Relaxed crystal structures

SrN (P-62m), relaxed in r2SCAN:
{"group": "P-62m", "cell": {"a": 6.788, "c": 5.247}, "sites": [["Sr", "3f", 0.3005, 0, 0], ["Sr", "3g", 0.6396, 0, 0.5], ["N", "2e", 0, 0, 0.3484], ["N", "4h", "1/3", "2/3", 0.1594]]}

Sr2N3 (P1), relaxed in r2SCAN:
{"group": "P1", "cell": {"a": 7.305, "b": 7.48, "c": 7.495, "alpha": 110.74, "beta": 107.09, "gamma": 107.51}, "sites": [["Sr", "1a", 0, 0, 0], ["Sr", "1a", 0.0201, 0.5204, 0.0051], ["Sr", "1a", 0.1275, 0.9174, 0.5207], ["Sr", "1a", 0.471, 0.8444, 0.9712], ["Sr", "1a", 0.5203, 0.4161, 0.6108], ["Sr", "1a", 0.5412, 0.4049, 0.1129], ["Sr", "1a", 0.6371, 0.9148, 0.5215], ["Sr", "1a", 0.9582, 0.3664, 0.4547], ["N", "1a", 0.1322, 0.2228, 0.833], ["N", "1a", 0.2261, 0.3594, 0.7833], ["N", "1a", 0.2492, 0.5792, 0.3701], ["N", "1a", 0.3332, 0.9821, 0.2706], ["N", "1a", 0.337, 0.6719, 0.5754], ["N", "1a", 0.4171, 0.1322, 0.2306], ["N", "1a", 0.6239, 0.225, 0.8042], ["N", "1a", 0.7036, 0.1539, 0.9309], ["N", "1a", 0.7689, 0.7668, 0.1674], ["N", "1a", 0.8262, 0.6821, 0.5854], ["N", "1a", 0.8479, 0.9793, 0.2806], ["N", "1a", 0.9224, 0.6321, 0.7367]]}

Sr2N3 (Cc), no spin, relaxed in r2SCAN:
{"group": "Cc", "cell": {"a": 9.454, "b": 12.711, "c": 7.279, "beta": 127.78}, "sites": [["Sr", "4a", 0, 0.0113, 0], ["Sr", "4a", 0.0028, 0.482, 0.8902], ["Sr", "4a", 0.1851, 0.2429, 0.3396], ["Sr", "4a", 0.2725, 0.2356, 0.9156], ["N", "4a", 0.2619, 0.0545, 0.4606], ["N", "4a", 0.263, 0.3989, 0.6297], ["N", "4a", 0.2637, 0.0451, 0.9444], ["N", "4a", 0.4081, 0.3414, 0.7386], ["N", "4a", 0.4712, 0.3091, 0.357], ["N", "4a", 0.4852, 0.2082, 0.3655]]}

Sr3LaN6 (R3c), relaxed in r2SCAN:
{"group": "R3c", "cell": {"a": 12.158, "c": 7.267}, "sites": [["La", "6a", 0, 0, 0.104], ["Sr", "18b", 0.8738, 0.2338, 0.6449], ["N", "18b", 0.9015, 0.0837, 0.3844], ["N", "18b", 0.7915, 0.0111, 0.4745]]}

Sr3N2Te (Pnma), relaxed in r2SCAN:
{"group": "Pbnm", "cell": {"a": 7.444, "b": 8.077, "c": 9.983}, "sites": [["Te", "4c", 0.996, 0.0686, 0.25], ["Sr", "4c", 0.066, 0.4776, 0.25], ["Sr", "8d", 0.7255, 0.3167, 0.0367], ["N", "8d", 0.5492, 0.0731, 0.013]]}

Sr3N2Te (Pnma), relaxed in HSE06:
{"group": "Pbnm", "cell": {"a": 7.431, "b": 8.033, "c": 9.981}, "sites": [["Te", "4c", 0.9965, 0.0667, 0.25], ["Sr", "4c", 0.0632, 0.4787, 0.25], ["Sr", "8d", 0.7265, 0.3157, 0.0356], ["N", "8d", 0.5495, 0.0729, 0.0127]]}

Sr3N2Te (R3c), relaxed in r2SCAN:
{"group": "R3c", "cell": {"a": 7.525, "c": 19.062}, "sites": [["Te", "6a", 0, 0, 0.276], ["Sr", "18b", 0.5488, -0.0135, 0.3008], ["N", "6a", 0, 0, 0.0443], ["N", "6a", 0, 0, 0.9667]]}

Sr3N2Te (P4/mmm), relaxed in r2SCAN:
{"group": "P4/mmm", "cell": {"a": 4.998, "c": 6.108}, "sites": [["Te", "1a", 0, 0, 0], ["Sr", "1c", 0.5, 0.5, 0], ["Sr", "2e", 0, 0.5, 0.5], ["N", "2h", 0.5, 0.5, 0.3858]]}

Sr3PtN2 (Pnma), relaxed in r2SCAN:
{"group": "Pbnm", "cell": {"a": 6.951, "b": 8.091, "c": 9.766}, "sites": [["Pt", "4c", 0.9737, 0.1033, 0.25], ["Sr", "4c", 0.101, 0.4704, 0.25], ["Sr", "8d", 0.6921, 0.3371, 0.05], ["N", "8d", 0.5398, 0.0734, 0.0151]]}

Sr3N2Te (P21/c), relaxed in r2SCAN:
{"group": "P2_1/c", "cell": {"a": 9.931, "b": 7.697, "c": 7.816, "beta": 89.34}, "sites": [["Te", "4e", 0.2501, 1.0037, 0.0442], ["Sr", "4e", 0.2512, 0.0543, 0.4817], ["Sr", "4e", 0.0311, 0.7348, 0.3141], ["Sr", "4e", 0.4678, 0.6858, 0.2641], ["N", "4e", 0.0122, 0.5497, 0.0745], ["N", "4e", 0.5082, 0.4244, 0.0508]]}

Sr3N2Te (P21/m), relaxed in r2SCAN:
{"group": "P2_1/m", "cell": {"a": 4.391, "b": 9.96, "c": 7.168, "beta": 104.16}, "sites": [["Te", "2e", 0.2691, 0.25, 0.5156], ["Sr", "2e", 0.9521, 0.25, 0.899], ["Sr", "4f", 0.6666, 0.0459, 0.2482], ["N", "4f", 0.1428, 0.0092, 0.0607]]}
